Relaxed structures from a DFT study of HfCp(NMe2)3 adsorbed on a free monolayer of WSe2

They can include metastable forms and reference structures, such as a clean host or a free molecule. Learned potentials proposed many of the starting structures, and made any amorphous part.

A slab (C11H23HfN3Se32W16), relaxed in r2SCAN+rVV10 with the first atom held:
86
Lattice="13.1999 0 0 -6.5999 11.4314 0 0 0 27" pbc="T T F"
Se 1.65 0.953 5
Se 4.948 0.95 4.996
Se 8.25 0.948 4.995
Se 11.552 0.95 4.996
Se 0 3.809 5.001
Se 3.298 3.808 4.999
Se 6.598 3.807 4.992
Se 9.903 3.808 4.994
Se -1.65 6.667 5.001
Se 1.649 6.666 5.001
Se 4.949 6.668 4.997
Se 8.251 6.668 4.995
Se -3.3 9.524 4.997
Se 0 9.522 5
Se 3.3 9.523 4.999
Se 6.601 9.524 4.996
W 0.001 1.903 6.664
W 3.3 1.903 6.665
W 6.601 1.903 6.657
W 9.899 1.903 6.658
W -1.651 4.761 6.665
W 1.65 4.761 6.665
W 4.951 4.761 6.66
W 8.25 4.757 6.655
W -3.3 7.621 6.663
W -0.001 7.619 6.667
W 3.3 7.618 6.664
W 6.599 7.62 6.661
W -4.949 10.476 6.661
W -1.651 10.475 6.661
W 1.65 10.477 6.664
W 4.952 10.475 6.661
Se 1.65 0.945 8.329
Se 4.955 0.949 8.322
Se 8.25 0.952 8.325
Se 11.545 0.951 8.321
Se 0 3.807 8.331
Se 3.302 3.811 8.327
Se 6.601 3.807 8.323
Se 9.897 3.807 8.325
Se -1.653 6.667 8.331
Se 1.65 6.666 8.33
Se 4.951 6.665 8.327
Se 8.249 6.659 8.317
Se -3.302 9.529 8.332
Se -0.001 9.526 8.33
Se 3.302 9.524 8.329
Se 6.604 9.526 8.328
H 3.528 1.878 10.61
H 6.794 7.605 10.656
H -4.009 7.824 10.794
H -0.073 1.599 10.877
H 5.246 10.685 10.97
H -1.858 11.254 11.335
H 1.988 2.29 11.368
C 2.973 1.869 11.561
C 6.711 8.036 11.666
H 5.748 8.541 11.732
C -0.334 1.058 11.774
C -4.133 8.23 11.809
C 5.584 11.255 11.823
H -3.281 8.886 11.998
N 7.805 8.935 11.953
N 2.894 0.536 12.114
H 3.511 2.552 12.238
C 4.244 0.02 12.297
H 6.698 7.184 12.366
H -4.063 7.381 12.508
H 4.869 0.745 12.841
Hf -5.283 10.814 12.772
H -2.36 10.529 12.88
C -0.049 1.457 13.104
C 5.447 10.885 13.182
H 0.478 2.352 13.4
H 4.985 9.981 13.554
C 12.638 0.467 13.976
H 7.98 8.297 14.593
N -4.488 10.261 14.571
H 2.95 0.723 14.919
H 12.701 0.474 15.053
C -4.771 9.026 15.27
C -3.875 11.23 15.456
H -3.854 8.586 15.688
H -2.932 10.848 15.874
H 7.735 9.178 16.114
H 2.075 0.051 16.31

A slab (C11H23HfN3Se32W16), relaxed in r2SCAN+rVV10 with the first atom held:
86
Lattice="13.1999 0 0 -6.5999 11.4314 0 0 0 27" pbc="T T F"
Se 1.65 0.953 5
Se 4.951 0.952 5.007
Se 8.249 0.954 5.008
Se 11.546 0.952 5.001
Se -0.002 3.815 5.003
Se 3.299 3.812 5.006
Se 6.602 3.811 5.01
Se 9.899 3.811 5.011
Se -1.653 6.668 5.01
Se 1.647 6.668 5.006
Se 4.951 6.668 5.006
Se 8.25 6.667 5.011
Se -3.3 9.525 5.008
Se -0.003 9.526 5.007
Se 3.298 9.527 5.004
Se 6.599 9.525 5.006
W -0.001 1.907 6.661
W 3.299 1.904 6.667
W 6.599 1.905 6.673
W 9.901 1.904 6.672
W -1.65 4.762 6.674
W 1.647 4.763 6.672
W 4.95 4.763 6.671
W 8.25 4.762 6.677
W -3.301 7.622 6.675
W -0.002 7.622 6.672
W 3.3 7.62 6.667
W 6.599 7.62 6.672
W -4.951 10.48 6.668
W -1.652 10.479 6.673
W 1.648 10.479 6.67
W 4.949 10.48 6.669
Se 1.642 0.956 8.327
Se 4.947 0.953 8.337
Se 8.25 0.951 8.337
Se 11.557 0.955 8.331
Se -0.002 3.803 8.336
Se 3.3 3.808 8.333
Se 6.598 3.81 8.339
Se 9.903 3.808 8.342
Se -1.65 6.668 8.339
Se 1.65 6.671 8.333
Se 4.947 6.669 8.336
Se 8.249 6.669 8.34
Se -3.303 9.529 8.338
Se -0.001 9.527 8.337
Se 3.297 9.524 8.331
Se 6.599 9.528 8.335
H 1.486 4.849 10.609
H 4.669 10.615 10.65
H 10.177 1.307 10.835
H 2.921 1.636 11.016
H -0.951 4.9 11.081
H -5.095 10.801 11.067
H 2.533 3.775 11.545
C 1.654 4.413 11.607
H 5.998 10.185 11.734
C 5.069 10.749 11.667
C 2.541 1.15 11.902
C 10.592 1.408 11.851
C -4.803 11.383 11.929
N 11.862 0.715 11.977
H 10.691 2.475 12.057
N 0.492 3.689 12.07
C -0.644 4.597 12.096
H 1.889 5.258 12.275
H 4.338 10.285 12.349
H 9.842 1.002 12.547
H -1.504 4.147 12.595
H -0.396 5.518 12.645
Hf 0.227 1.776 12.79
C 2.688 1.607 13.235
C -5.12 11.095 13.279
H 3.194 2.508 13.547
H -5.696 10.253 13.633
C 2.037 0.684 14.088
N -0.694 2.28 14.543
H 11.285 0.578 14.642
H 0.401 4.05 14.812
H 1.964 0.754 15.163
C 11.628 1.395 15.279
C -0.25 3.378 15.376
H 10.742 1.932 15.651
H -1.103 3.966 15.747
H 12.126 0.956 16.159
H 0.306 3.029 16.261

A slab (C11H23HfN3Se32W16), relaxed in r2SCAN+rVV10 with the first atom held:
86
Lattice="13.1999 0 0 -6.5999 11.4314 0 0 0 27" pbc="T T F"
Se 1.65 0.953 5
Se 4.946 0.954 4.995
Se 8.25 0.957 4.993
Se 11.55 0.957 4.996
Se -0.002 3.813 4.995
Se 3.3 3.812 4.996
Se 6.599 3.815 4.995
Se 9.898 3.816 4.997
Se -1.655 6.671 4.996
Se 1.645 6.67 4.987
Se 4.953 6.671 4.99
Se 8.248 6.673 4.999
Se -3.304 9.529 5.001
Se -0.004 9.531 4.994
Se 3.299 9.534 4.988
Se 6.599 9.53 5
W 3.299 7.626 6.645
W 0 1.91 6.661
W 3.299 1.907 6.662
W 6.598 1.907 6.656
W 9.899 1.91 6.659
W -1.65 4.767 6.662
W 1.648 4.766 6.657
W 4.95 4.77 6.66
W 8.248 4.767 6.662
W -3.302 7.624 6.664
W -0.003 7.625 6.655
W 6.596 7.625 6.663
W -4.953 10.482 6.667
W -1.652 10.482 6.662
W 1.649 10.482 6.657
W 4.947 10.482 6.66
Se 1.648 0.957 8.329
Se 4.951 0.956 8.326
Se 8.248 0.956 8.322
Se 11.548 0.958 8.323
Se 0.001 3.816 8.327
Se 3.3 3.816 8.323
Se 6.597 3.809 8.322
Se 9.899 3.814 8.326
Se -1.648 6.672 8.327
Se 1.653 6.676 8.311
Se 4.938 6.68 8.322
Se 8.246 6.672 8.329
Se -3.301 9.529 8.33
Se 0.001 9.528 8.324
Se 3.296 9.521 8.318
Se 6.593 9.529 8.332
H 6.26 5.591 10.662
H 1.902 10.546 10.702
H 4.306 10.734 10.732
H 2.526 5.293 10.916
H 0.873 7.381 11.16
H 4.735 4.957 11.287
H 7.074 7.776 11.39
C 5.642 5.492 11.569
C 1.95 10.186 11.743
C 2.22 5.751 11.845
C 4.313 10.337 11.76
H 1.073 9.563 11.922
H 5.26 9.809 11.894
C 1.342 6.849 11.974
N 3.175 9.468 11.999
N 5.354 6.785 12.148
H 6.216 4.856 12.263
C 6.609 7.495 12.349
H 1.867 11.08 12.382
H 4.312 11.204 12.44
Hf 3.612 7.649 12.838
H 7.335 6.866 12.887
H 6.464 8.401 12.94
C 2.63 5.361 13.145
H 3.313 4.559 13.382
C 1.209 7.144 13.351
H 0.619 7.942 13.779
C 2.001 6.22 14.077
N 4.327 8.352 14.618
H 3.335 10.198 14.617
H 5.42 6.595 14.981
H 2.116 6.187 15.15
C 3.891 9.551 15.299
C 5.083 7.493 15.506
H 4.747 10.122 15.689
H 5.976 8.008 15.893
H 3.24 9.325 16.159
H 4.492 7.175 16.38

A slab (C11H23HfN3Se32W16), relaxed in r2SCAN+rVV10 with the first atom held:
86
Lattice="13.1999 0 0 -6.5999 11.4314 0 0 0 27" pbc="T T F"
Se 1.65 0.953 5
Se 4.947 0.955 5.005
Se 8.248 0.956 5.007
Se 11.544 0.953 5.001
Se -0.003 3.819 4.999
Se 3.3 3.815 5.006
Se 6.596 3.817 5.007
Se 9.895 3.814 5.007
Se -1.653 6.674 5.006
Se 1.648 6.676 5.007
Se 4.949 6.674 5.011
Se 8.246 6.673 5.01
Se -3.303 9.529 5.008
Se -0.001 9.53 5.009
Se 3.298 9.53 5.011
Se 6.597 9.53 5.011
W -0.002 1.909 6.657
W 3.296 1.908 6.669
W 6.596 1.911 6.668
W 9.899 1.907 6.671
W -1.653 4.768 6.668
W 1.649 4.768 6.667
W 4.947 4.767 6.674
W 8.246 4.768 6.673
W -3.302 7.623 6.673
W -0.003 7.624 6.673
W 3.297 7.625 6.675
W 6.598 7.626 6.677
W -4.952 10.484 6.673
W -1.652 10.483 6.671
W 1.648 10.483 6.674
W 4.949 10.485 6.674
Se 1.64 0.963 8.33
Se 4.947 0.957 8.334
Se 8.244 0.961 8.334
Se 11.559 0.962 8.334
Se -0.001 3.81 8.322
Se 3.295 3.813 8.336
Se 6.596 3.813 8.338
Se 9.898 3.813 8.334
Se -1.652 6.669 8.338
Se 1.647 6.669 8.338
Se 4.947 6.673 8.341
Se 8.249 6.672 8.34
Se -3.3 9.529 8.335
Se -0.003 9.53 8.338
Se 3.298 9.53 8.339
Se 6.598 9.534 8.344
H 9.948 0.182 10.646
H -4.511 10.799 10.703
H 3.17 1.537 10.763
H -1.653 3.576 10.896
H 0.972 3.974 11.216
H 10.14 1.826 11.258
H 4.784 9.819 11.462
C 10.143 0.777 11.552
C -4.854 10.959 11.736
C 2.832 1.633 11.808
C -1.132 3.621 11.841
H -5.794 10.414 11.849
N 1.585 0.94 12.029
H 2.746 2.695 12.036
C 0.253 3.838 12.01
N 11.389 0.389 12.174
H 9.285 0.604 12.223
H 3.637 1.217 12.435
C 4.766 10.383 12.408
H -4.11 10.489 12.399
Hf -0.203 1.475 12.873
H 3.852 10.086 12.943
H 5.616 10.067 13.015
C -1.712 3.468 13.124
H 10.445 3.277 13.331
C 0.534 3.813 13.396
H 1.506 3.931 13.853
C -0.683 3.591 14.087
H 2.134 0.337 14.632
N 0.047 0.509 14.655
H 11.181 0.543 15.035
H -0.8 3.513 15.157
C 1.296 0.206 15.318
C 12.121 0.321 15.546
H -5.289 10.599 15.684
H 5.465 10.714 15.906
H 1.467 0.854 16.193
H 12.184 0.967 16.437
